Relaxed surfaces of MgAl2As2 (R-3m)

Miller indices refer to the conventional cell with roughly a = 3.9 Å, c = 24.8 Å. A slab's termination, or an adsorbate's site, needn't be the most stable one. Unless it was free, the lattice is the bulk crystal's, which may come from another functional.

A (10-14) slab (10 Al, 10 As and 5 Mg atoms), relaxed in r2SCAN:
25
Lattice="3.8709 0 0 0 9.3831 0 0 0 27.3359" pbc="T T F"
As 1.935 4.195 7.519
Al 0 2.701 7.677
As 1.935 8.19 7.827
Mg 0 6.318 8.006
Al 0 0.213 8.394
Al 1.935 4.193 10.094
As 0 5.679 10.603
Mg 1.935 7.818 10.582
As 0 0.448 10.897
Al 1.935 1.946 11.35
Al 0 5.834 13.086
As 1.935 7.34 13.489
Mg 0 0 13.668
As 1.935 2.043 13.847
Al 0 3.549 14.25
Al 1.935 7.437 15.986
As 0 8.935 16.439
As 0 3.704 16.733
Mg 1.935 1.566 16.754
Al 1.935 5.19 17.242
Al 0 9.17 18.942
Mg 0 3.065 19.33
As 1.935 1.193 19.509
Al 0 6.682 19.659
As 1.935 5.188 19.817

A (10-17) slab (24 Al, 24 As and 12 Mg atoms), relaxed in r2SCAN:
60
Lattice="7.7418 0 0 -1.9354 11.3687 0 0 0 28.9162" pbc="T T F"
As -0.043 9.262 7.44
As 3.905 9.205 7.486
Mg 5.774 10.947 7.493
Al 5.83 7.786 7.995
Al 1.905 7.937 7.98
As 0.028 4.127 9.163
As 3.845 4.23 9.153
Al 5.838 5.632 9.326
Al 1.904 5.716 9.312
Mg 2.008 2.415 9.85
Mg 5.735 2.42 9.813
As -0.008 0.29 9.947
As 3.882 0.363 9.858
Al 0.063 10.105 9.883
Al 3.809 10.082 9.913
As 1.92 6.64 11.645
As 5.821 6.685 11.615
Al 0.02 8.245 11.699
Al 3.852 8.214 11.71
Mg 0.011 4.563 11.902
Mg 3.863 4.62 11.9
Al 3.881 0.934 12.293
Al -0.011 1.013 12.377
As 1.951 2.521 12.525
As 5.79 2.552 12.49
As 0.003 8.93 14.105
As 3.869 8.895 14.12
Al 1.951 10.476 14.079
Al 5.792 10.457 14.066
Mg 5.829 6.922 14.44
Mg 1.913 6.917 14.476
Al 5.791 3.363 14.837
As -0.003 4.909 14.812
As 3.873 4.943 14.796
Al 1.95 3.382 14.85
As 1.951 11.286 16.426
As 5.791 11.318 16.391
Al 1.947 1.457 16.539
Al 5.796 1.536 16.623
Mg 3.879 9.218 17.017
Mg -0.011 9.276 17.014
Al -0.02 5.593 17.217
Al 3.89 5.624 17.206
As 1.92 7.154 17.301
As 5.821 7.199 17.272
As 1.943 2.18 18.969
Al -0.063 3.734 19.033
Al 3.932 3.757 19.003
Mg 3.942 0.05 19.104
Mg 7.669 0.055 19.066
As 5.795 2.107 19.058
Al 5.838 8.123 19.604
Al 1.904 8.207 19.59
As 3.897 9.609 19.763
As -0.028 9.712 19.753
Al 5.837 5.901 20.936
Al 1.912 6.053 20.921
Mg 1.968 2.892 21.423
As 3.837 4.634 21.43
As 0.043 4.577 21.476
